Relaxed structures from a DFT study of Cl2 adsorbed on hydroxylated hexagonal La2O3(0001), with 10.0 OH per nm²

They can include metastable forms and reference structures, such as a clean host or a free molecule. Learned potentials proposed many of the starting structures, and made any amorphous part.

A slab (Cl2H12La36O60), relaxed in r2SCAN+rVV10 with the first 45 atoms held:
110
Lattice="11.7859 0 0 -5.893 10.2069 0 0 0 29" pbc="T T F"
O 1.963 1.134 5
O 5.891 1.134 5
O 9.82 1.134 5
O -0.001 4.536 5
O 3.927 4.536 5
O 7.856 4.536 5
O -1.966 7.938 5
O 1.963 7.938 5
O 5.891 7.938 5
La -0.001 2.267 5.603
La 3.928 2.267 5.603
La 7.856 2.267 5.603
La -1.965 5.67 5.603
La 1.963 5.67 5.603
La 5.892 5.67 5.603
La -3.93 9.072 5.603
La -0.001 9.072 5.603
La 3.928 9.072 5.603
O 3.926 0 7.106
O 7.855 0 7.106
O 11.784 0 7.106
O 1.962 3.402 7.106
O 5.891 3.402 7.106
O 9.82 3.402 7.106
O -0.002 6.805 7.106
O 3.926 6.805 7.106
O 7.855 6.805 7.106
La 1.96 1.131 8.585
La 5.888 1.131 8.585
La 9.817 1.131 8.585
La -0.005 4.533 8.585
La 3.924 4.533 8.585
La 7.853 4.533 8.585
La -1.969 7.936 8.585
La 1.96 7.936 8.585
La 5.888 7.936 8.585
O -0.004 2.265 9.241
O 3.924 2.265 9.241
O 7.853 2.265 9.241
O -1.968 5.668 9.241
O 1.96 5.668 9.241
O 5.889 5.668 9.241
O -3.933 9.07 9.241
O -0.004 9.07 9.241
O 3.924 9.07 9.241
O 5.885 7.945 10.95
O 5.876 1.029 11.014
O 1.901 1.179 11.035
O 9.88 1.202 11.04
O 3.967 4.569 11.089
O 7.777 4.576 11.06
O 1.939 7.887 11.149
O -1.901 7.866 11.165
O 0.011 4.559 11.318
La 3.912 2.224 11.685
La 7.843 2.233 11.69
La 5.881 5.785 11.712
La -3.971 9.104 11.702
La 0.014 9.058 11.669
La 3.987 9.138 11.72
La -0.006 2.225 11.821
La -2.072 5.598 11.778
La 2.063 5.628 11.81
O 5.84 2.726 13.196
O 6.031 9.917 13.165
O -4.009 7.196 13.28
O 4.038 7.363 13.297
O 3.654 0.084 13.428
O 8.102 0.243 13.392
O 2.579 3.178 13.4
O 9.109 3.296 13.373
H 5.879 3.62 13.619
O 5.832 5.192 14.114
O 0.038 8.591 14.075
O -1.682 5.848 14.178
O 1.794 5.777 14.24
O -0.113 2.413 14.333
La 5.925 0.743 14.712
La 5.897 7.867 14.696
La -2.15 8.024 14.709
La 1.929 1.325 14.755
La 9.572 1.462 14.921
La 7.987 4.728 14.917
La 2.201 7.999 14.856
La 3.783 4.524 15.032
La 0.003 4.605 15.189
O 7.387 2.462 15.657
O 4.171 2.044 15.783
O 4.545 9.569 15.785
O -3.991 9.421 15.863
O 3.93 6.759 16.164
O -3.91 6.802 16.266
O 1.795 9.953 16.268
O 1.835 3.453 16.369
O -1.929 3.631 16.389
O 0.097 7.123 16.412
H 7.062 2.684 16.544
H -4.046 8.779 16.582
H 4.117 9.338 16.617
H 4.336 2.276 16.705
O -0.991 9.431 16.748
H -0.478 8.569 16.849
H 4.235 6.541 17.052
H 7.574 6.45 17.113
H 1.508 10.063 17.178
H 1.996 3.376 17.313
H 9.619 3.627 17.32
Cl 5.777 4.438 17.42
H -1.63 9.525 17.46
Cl 0.227 6.288 17.883

A slab (Cl2H12La36O60), relaxed in r2SCAN+rVV10 with the first 45 atoms held:
110
Lattice="11.7859 0 0 -5.893 10.2069 0 0 0 29" pbc="T T F"
O 1.963 1.134 5
O 5.891 1.134 5
O 9.82 1.134 5
O -0.001 4.536 5
O 3.927 4.536 5
O 7.856 4.536 5
O -1.966 7.938 5
O 1.963 7.938 5
O 5.891 7.938 5
La -0.001 2.267 5.603
La 3.928 2.267 5.603
La 7.856 2.267 5.603
La -1.965 5.67 5.603
La 1.963 5.67 5.603
La 5.892 5.67 5.603
La -3.93 9.072 5.603
La -0.001 9.072 5.603
La 3.928 9.072 5.603
O 3.926 0 7.106
O 7.855 0 7.106
O 11.784 0 7.106
O 1.962 3.402 7.106
O 5.891 3.402 7.106
O 9.82 3.402 7.106
O -0.002 6.805 7.106
O 3.926 6.805 7.106
O 7.855 6.805 7.106
La 1.96 1.131 8.585
La 5.888 1.131 8.585
La 9.817 1.131 8.585
La -0.005 4.533 8.585
La 3.924 4.533 8.585
La 7.853 4.533 8.585
La -1.969 7.936 8.585
La 1.96 7.936 8.585
La 5.888 7.936 8.585
O -0.004 2.265 9.241
O 3.924 2.265 9.241
O 7.853 2.265 9.241
O -1.968 5.668 9.241
O 1.96 5.668 9.241
O 5.889 5.668 9.241
O -3.933 9.07 9.241
O -0.004 9.07 9.241
O 3.924 9.07 9.241
O 5.891 7.913 10.932
O 5.879 1.06 11.019
O 1.922 1.175 11.012
O 9.856 1.188 11.01
O 3.985 4.555 11.093
O 7.783 4.562 11.079
O 1.92 7.903 11.135
O -1.909 7.898 11.159
O -0.004 4.563 11.406
La 3.901 2.224 11.705
La 7.859 2.23 11.689
La 5.886 5.777 11.725
La -4.005 9.11 11.71
La 0.01 9.088 11.679
La 4.005 9.122 11.714
La -0.005 2.162 11.829
La -2.076 5.637 11.752
La 2.066 5.645 11.756
O 5.917 9.968 12.986
O 5.87 2.76 13.24
O -4.052 7.157 13.243
O 2.429 3.266 13.338
O 9.271 3.278 13.334
O 4.053 7.241 13.271
O 8.154 0.214 13.406
O 3.64 0.179 13.456
H 5.88 3.633 13.707
O 0.037 8.681 14.06
O 5.868 5.19 14.248
O -1.679 5.907 14.172
O 1.722 5.908 14.158
O -0.066 2.253 14.395
La 5.899 7.734 14.742
La -2.161 8.099 14.733
La 5.891 0.794 14.837
La 0.033 4.519 14.836
La 8.075 4.722 14.846
La 2.191 8.093 14.801
La 2.008 1.376 14.883
La 9.618 1.39 14.877
La 3.674 4.632 14.907
O -4.187 9.304 15.6
O 7.477 2.54 15.745
O 4.424 9.427 15.677
O 4.228 2.358 15.765
O 7.877 6.64 16.235
O 3.912 6.687 16.219
O 1.793 3.812 16.328
O 1.796 10.02 16.319
O -1.829 3.801 16.37
O -1.152 9.513 16.529
O 0.22 7.307 16.646
H 4.067 9.345 16.568
H -4.149 9.463 16.557
H 3.955 2.168 16.679
H 7.593 2.344 16.683
H -0.265 8.188 16.795
H 1.838 3.313 17.156
H 3.912 6.72 17.18
H -3.864 6.876 17.165
H -1.747 9.903 17.188
H 1.371 9.935 17.177
H 0.309 6.894 17.511
Cl 10.108 2.742 17.654
Cl 2.296 1.065 17.883

A slab (Cl2H12La36O60), relaxed in r2SCAN+rVV10 with the first 45 atoms held:
110
Lattice="11.7859 0 0 -5.893 10.2069 0 0 0 29" pbc="T T F"
O 1.963 1.134 5
O 5.891 1.134 5
O 9.82 1.134 5
O -0.001 4.536 5
O 3.927 4.536 5
O 7.856 4.536 5
O -1.966 7.938 5
O 1.963 7.938 5
O 5.891 7.938 5
La -0.001 2.267 5.603
La 3.928 2.267 5.603
La 7.856 2.267 5.603
La -1.965 5.67 5.603
La 1.963 5.67 5.603
La 5.892 5.67 5.603
La -3.93 9.072 5.603
La -0.001 9.072 5.603
La 3.928 9.072 5.603
O 3.926 0 7.106
O 7.855 0 7.106
O 11.784 0 7.106
O 1.962 3.402 7.106
O 5.891 3.402 7.106
O 9.82 3.402 7.106
O -0.002 6.805 7.106
O 3.926 6.805 7.106
O 7.855 6.805 7.106
La 1.96 1.131 8.585
La 5.888 1.131 8.585
La 9.817 1.131 8.585
La -0.005 4.533 8.585
La 3.924 4.533 8.585
La 7.853 4.533 8.585
La -1.969 7.936 8.585
La 1.96 7.936 8.585
La 5.888 7.936 8.585
O -0.004 2.265 9.241
O 3.924 2.265 9.241
O 7.853 2.265 9.241
O -1.968 5.668 9.241
O 1.96 5.668 9.241
O 5.889 5.668 9.241
O -3.933 9.07 9.241
O -0.004 9.07 9.241
O 3.924 9.07 9.241
O 5.886 1.043 11.006
O 1.895 1.179 11.046
O 9.889 1.176 11.03
O 5.884 7.936 10.966
O 3.984 4.571 11.09
O 7.783 4.576 11.091
O -1.913 7.882 11.124
O -0.011 4.557 11.24
O 1.927 7.889 11.163
La 3.918 2.215 11.681
La 7.865 2.212 11.694
La 2.033 5.608 11.745
La 5.889 5.783 11.722
La -3.962 9.095 11.742
La -0.006 9.079 11.668
La 3.981 9.119 11.744
La -0.017 2.244 11.804
La -2.061 5.634 11.751
O 5.881 2.721 13.224
O 6.014 9.89 13.218
O 2.532 3.238 13.314
O -4.028 7.196 13.312
O 3.61 0.145 13.425
O 8.17 0.223 13.389
O 9.181 3.247 13.354
O 4.031 7.334 13.367
H 5.861 3.604 13.673
O -0.002 8.732 14.037
O 1.691 5.798 14.135
O -1.684 5.875 14.13
O 5.821 5.173 14.188
O -0.09 2.404 14.323
La 1.925 1.342 14.695
La 5.915 7.853 14.724
La 5.924 0.811 14.816
La 8.039 4.698 14.816
La 2.056 7.974 14.83
La 9.646 1.392 14.915
La 3.669 4.62 14.884
La -2.048 7.996 14.917
La -0.041 4.629 15.214
O 4.139 2.28 15.653
O 7.407 2.518 15.736
O -3.864 9.513 16.032
O 4.987 9.741 16.049
O 7.837 6.662 16.216
O 3.907 6.779 16.186
O 2.011 9.956 16.217
O 0.01 6.931 16.263
O -1.927 3.616 16.391
O 1.847 3.618 16.399
H 4.172 2.242 16.616
H 7.402 2.469 16.704
H -4.605 9.491 16.652
H 4.381 9.475 16.751
O -1.277 9.685 16.759
H -2.223 9.899 16.892
H 3.918 6.807 17.147
H -0.039 7.31 17.146
H 1.777 10.111 17.137
H -3.934 6.851 17.158
H 1.993 3.433 17.33
H 9.531 3.53 17.291
Cl 5.579 0.779 17.964
Cl 6.838 2.328 19.027

A slab (Cl2H12La36O60), relaxed in r2SCAN+rVV10 with the first 45 atoms held:
110
Lattice="11.7859 0 0 -5.893 10.2069 0 0 0 29" pbc="T T F"
O 1.963 1.134 5
O 5.891 1.134 5
O 9.82 1.134 5
O -0.001 4.536 5
O 3.927 4.536 5
O 7.856 4.536 5
O -1.966 7.938 5
O 1.963 7.938 5
O 5.891 7.938 5
La -0.001 2.267 5.603
La 3.928 2.267 5.603
La 7.856 2.267 5.603
La -1.965 5.67 5.603
La 1.963 5.67 5.603
La 5.892 5.67 5.603
La -3.93 9.072 5.603
La -0.001 9.072 5.603
La 3.928 9.072 5.603
O 3.926 0 7.106
O 7.855 0 7.106
O 11.784 0 7.106
O 1.962 3.402 7.106
O 5.891 3.402 7.106
O 9.82 3.402 7.106
O -0.002 6.805 7.106
O 3.926 6.805 7.106
O 7.855 6.805 7.106
La 1.96 1.131 8.585
La 5.888 1.131 8.585
La 9.817 1.131 8.585
La -0.005 4.533 8.585
La 3.924 4.533 8.585
La 7.853 4.533 8.585
La -1.969 7.936 8.585
La 1.96 7.936 8.585
La 5.888 7.936 8.585
O -0.004 2.265 9.241
O 3.924 2.265 9.241
O 7.853 2.265 9.241
O -1.968 5.668 9.241
O 1.96 5.668 9.241
O 5.889 5.668 9.241
O -3.933 9.07 9.241
O -0.004 9.07 9.241
O 3.924 9.07 9.241
O 5.871 1.067 11.018
O 1.912 1.16 10.984
O 9.875 1.158 11.009
O 5.892 7.943 10.951
O 3.972 4.552 11.081
O 7.798 4.564 11.067
O -1.92 7.903 11.114
O 1.932 7.902 11.096
O -0.007 4.561 11.22
La 3.884 2.207 11.706
La 7.869 2.212 11.694
La 5.886 5.777 11.732
La 0.021 9.069 11.67
La 0.012 2.226 11.834
La -2.056 5.633 11.759
La 2.046 5.633 11.751
La -3.965 9.107 11.762
La 3.975 9.099 11.752
O 5.978 9.991 13.074
O 5.871 2.823 13.16
O 2.419 3.194 13.246
O 9.286 3.228 13.246
O -4.056 7.133 13.236
O 4.029 7.147 13.205
O 8.112 0.215 13.312
O 3.58 0.21 13.414
H 5.886 3.674 13.666
O -0.011 8.634 13.96
O -1.699 5.812 14.133
O 1.701 5.766 14.125
O 5.869 5.199 14.248
O -0.078 2.379 14.291
La 5.858 0.779 14.746
La 5.913 7.671 14.774
La 1.962 1.336 14.939
La 9.633 1.366 14.921
La 3.687 4.591 14.865
La 8.075 4.671 14.856
La 2.055 7.98 14.921
La -2.036 8.009 14.966
La -0.02 4.634 15.277
O 4.201 9.25 15.409
O 4.238 2.355 15.645
O 7.442 2.451 15.658
O -4.206 9.273 15.67
O 3.919 6.583 16.213
O 7.85 6.592 16.25
O 1.903 3.689 16.325
O 0.063 6.915 16.275
O 1.643 9.928 16.28
O -2.023 3.798 16.36
H 4.255 9.416 16.366
O -1.22 9.701 16.421
H 4.014 2.157 16.575
H 7.533 2.271 16.602
H -4.175 9.405 16.631
H 1.045 9.83 17.031
H -1.802 10.15 17.062
H 2.024 3.204 17.158
H -1.841 3.271 17.151
H 3.886 6.644 17.172
H 7.878 6.676 17.207
H -0.018 7.278 17.162
Cl 10.99 1.155 17.429
Cl 2.614 1.157 17.945

A slab (Cl2H12La36O60), relaxed in r2SCAN+rVV10 with the first 45 atoms held:
110
Lattice="11.7859 0 0 -5.893 10.2069 0 0 0 29" pbc="T T F"
O 1.963 1.134 5
O 5.891 1.134 5
O 9.82 1.134 5
O -0.001 4.536 5
O 3.927 4.536 5
O 7.856 4.536 5
O -1.966 7.938 5
O 1.963 7.938 5
O 5.891 7.938 5
La -0.001 2.267 5.603
La 3.928 2.267 5.603
La 7.856 2.267 5.603
La -1.965 5.67 5.603
La 1.963 5.67 5.603
La 5.892 5.67 5.603
La -3.93 9.072 5.603
La -0.001 9.072 5.603
La 3.928 9.072 5.603
O 3.926 0 7.106
O 7.855 0 7.106
O 11.784 0 7.106
O 1.962 3.402 7.106
O 5.891 3.402 7.106
O 9.82 3.402 7.106
O -0.002 6.805 7.106
O 3.926 6.805 7.106
O 7.855 6.805 7.106
La 1.96 1.131 8.585
La 5.888 1.131 8.585
La 9.817 1.131 8.585
La -0.005 4.533 8.585
La 3.924 4.533 8.585
La 7.853 4.533 8.585
La -1.969 7.936 8.585
La 1.96 7.936 8.585
La 5.888 7.936 8.585
O -0.004 2.265 9.241
O 3.924 2.265 9.241
O 7.853 2.265 9.241
O -1.968 5.668 9.241
O 1.96 5.668 9.241
O 5.889 5.668 9.241
O -3.933 9.07 9.241
O -0.004 9.07 9.241
O 3.924 9.07 9.241
O 5.857 1.054 11.014
O 9.891 1.149 11.047
O 7.786 4.596 11.041
O 5.873 7.919 10.957
O 1.891 1.151 11.054
O 3.945 4.577 11.09
O -1.895 7.895 11.136
O 1.968 7.898 11.105
O 0.015 4.574 11.349
La 3.902 2.23 11.666
La 7.845 2.259 11.686
La 5.905 5.738 11.705
La -3.96 9.058 11.719
La 0.042 9.074 11.676
La 3.962 9.111 11.749
La -0.011 2.247 11.769
La -2.079 5.639 11.784
La 2.053 5.668 11.82
O 5.798 2.881 13.147
O 4.112 6.935 13.117
O 7.972 0.444 13.273
O 9.226 3.313 13.344
O -4.043 7.147 13.266
O 6.034 9.712 13.279
O 3.676 0.1 13.439
O 2.525 3.2 13.382
H 5.895 3.707 13.686
O 3.575 8.017 13.957
O 0.072 8.53 14.017
O -1.669 5.884 14.115
O -0.063 2.197 14.22
O 5.872 5.217 14.335
O 1.803 5.787 14.33
La 5.945 0.773 14.646
La 1.982 1.266 14.734
La 5.962 7.797 14.686
La 9.581 1.37 14.813
La 3.716 4.498 14.948
La -2.037 7.999 14.885
La -0.046 4.437 14.99
La 8.072 4.712 14.974
La 1.617 7.792 15.521
O 7.411 2.401 15.594
O 4.212 2.17 15.725
O -4.172 9.475 16.073
O -3.837 6.886 16.245
O 2.294 9.993 16.247
O -1.815 3.422 16.282
O 1.797 3.406 16.305
O -0.724 9.476 16.426
O 5.102 9.925 16.363
H 7.301 2.671 16.526
O -0.21 6.503 16.458
H 6.081 9.825 16.549
H 4.18 2.146 16.687
H -3.997 8.713 16.65
Cl 4.055 6.713 16.936
H 7.845 0.173 17.059
H 9.525 3.513 17.136
H 7.741 6.411 17.07
H 4.57 9.519 17.058
H 1.797 3.359 17.265
H -1.032 9.718 17.303
H -0.521 6.557 17.366
Cl 7.343 4.344 17.879

A slab (H12La36O60), relaxed in r2SCAN+rVV10 with the first 45 atoms held:
108
Lattice="11.7859 0 0 -5.893 10.2069 0 0 0 29" pbc="T T F"
O 1.963 1.134 5
O 5.891 1.134 5
O 9.82 1.134 5
O -0.001 4.536 5
O 3.927 4.536 5
O 7.856 4.536 5
O -1.966 7.938 5
O 1.963 7.938 5
O 5.891 7.938 5
La -0.001 2.267 5.603
La 3.928 2.267 5.603
La 7.856 2.267 5.603
La -1.965 5.67 5.603
La 1.963 5.67 5.603
La 5.892 5.67 5.603
La -3.93 9.072 5.603
La -0.001 9.072 5.603
La 3.928 9.072 5.603
O 3.926 0 7.106
O 7.855 0 7.106
O 11.784 0 7.106
O 1.962 3.402 7.106
O 5.891 3.402 7.106
O 9.82 3.402 7.106
O -0.002 6.805 7.106
O 3.926 6.805 7.106
O 7.855 6.805 7.106
La 1.96 1.131 8.585
La 5.888 1.131 8.585
La 9.817 1.131 8.585
La -0.005 4.533 8.585
La 3.924 4.533 8.585
La 7.853 4.533 8.585
La -1.969 7.936 8.585
La 1.96 7.936 8.585
La 5.888 7.936 8.585
O -0.004 2.265 9.241
O 3.924 2.265 9.241
O 7.853 2.265 9.241
O -1.968 5.668 9.241
O 1.96 5.668 9.241
O 5.889 5.668 9.241
O -3.933 9.07 9.241
O -0.004 9.07 9.241
O 3.924 9.07 9.241
O 5.868 1.059 11.021
O 9.893 1.136 11.044
O 5.875 7.92 10.954
O 1.89 1.155 11.052
O 3.955 4.566 11.068
O 7.801 4.587 11.054
O -1.901 7.918 11.128
O 1.945 7.91 11.117
O -0.004 4.555 11.302
La 3.904 2.23 11.678
La 7.86 2.245 11.682
La -2.062 5.662 11.744
La 5.902 5.733 11.69
La -3.972 9.072 11.725
La 0.032 9.088 11.696
La -0.014 2.238 11.784
La 2.039 5.648 11.774
La 3.962 9.098 11.762
O 4.072 6.872 13.025
O 5.86 2.908 13.15
O 8.008 0.455 13.313
O 2.487 3.258 13.345
O 9.282 3.288 13.346
O -4.049 7.12 13.259
O 5.98 9.699 13.255
O 3.666 0.173 13.43
H 5.855 3.724 13.707
O 3.635 7.869 14.012
O -1.665 5.913 14.067
O 0.046 8.627 14.08
O 1.709 5.842 14.241
O -0.059 2.183 14.266
O 5.833 5.263 14.36
La 5.919 0.831 14.723
La 6.001 7.801 14.7
La 2.023 1.343 14.779
La 9.573 1.377 14.834
La 8.062 4.731 14.826
La 3.663 4.618 14.895
La -2.052 8.014 14.934
La -0.073 4.466 14.962
La 1.642 7.816 15.464
O 4.208 2.337 15.677
O 7.357 2.56 15.676
O -4.255 9.45 15.99
O -3.808 6.717 16.225
O 2.05 10.107 16.18
O -1.916 3.539 16.292
O 1.758 3.487 16.28
O -0.273 6.628 16.381
O -1.07 9.673 16.441
O 4.954 9.884 16.419
H 4.174 2.321 16.643
H 7.463 2.494 16.632
H 5.934 9.847 16.561
H -3.934 9.111 16.835
H 7.853 0.028 17.133
H 7.696 6.652 17.144
H 4.537 9.295 17.083
H 1.904 3.548 17.23
H -1.964 3.532 17.252
H -0.414 6.67 17.332
H -1.257 9.915 17.351
